Relaxed surfaces of Y5Ti3N8 (R-3m)

Miller indices refer to the conventional cell with roughly a = 6.5 Å, c = 16.1 Å. A slab's termination, or an adsorbate's site, needn't be the most stable one. Unless it was free, the lattice is the bulk crystal's, which may come from another functional.

A (01-12) slab (24 N, 9 Ti and 15 Y atoms), relaxed in r2SCAN with the first 16 atoms held:
48
Lattice="6.5406 0 0 0 6.5696 0 0 0 27.0824" pbc="T T F"
N 1.56 4.88 12.285
N 4.98 4.88 12.285
Y 0 0.029 12.391
Y 3.27 0.029 12.391
Ti 0 3.314 12.391
Y 3.27 3.314 12.391
N 1.56 1.747 12.498
N 4.98 1.747 12.498
N 0 3.202 14.62
N 0 0.194 14.709
Ti 1.635 1.686 14.709
Ti 4.905 1.686 14.709
N 3.27 3.178 14.709
Y 1.635 4.971 14.709
Y 4.905 4.971 14.709
N 3.27 0.169 14.797
Y 0 0.003 7.68
Y 3.27 3.265 7.696
N 1.683 1.579 7.776
N 4.858 1.579 7.776
Y 0 3.312 7.795
N 1.753 5.032 7.922
N 4.788 5.032 7.922
Ti 3.27 6.445 8.096
N 3.27 3.418 10.024
N 0 6.416 10.02
N 3.27 6.464 10.01
Y 1.621 1.682 10.096
Y 4.92 1.682 10.096
N 0 3.439 10.099
Ti 1.572 4.918 10.09
Ti 4.969 4.918 10.09
Y 0 0.074 17.027
Ti 3.27 0.155 17.009
N 1.725 1.611 17.028
N 4.815 1.611 17.028
Y 0 3.282 16.999
Y 3.27 3.306 17.016
N 1.694 5.041 17.163
N 4.846 5.041 17.163
Ti 1.688 5.016 19.102
Ti 4.852 5.016 19.102
N 3.27 6.491 19.215
N 0 3.498 19.325
Y 1.634 1.701 19.413
Y 4.906 1.701 19.413
N 3.27 3.564 19.369
N 0 6.502 19.378
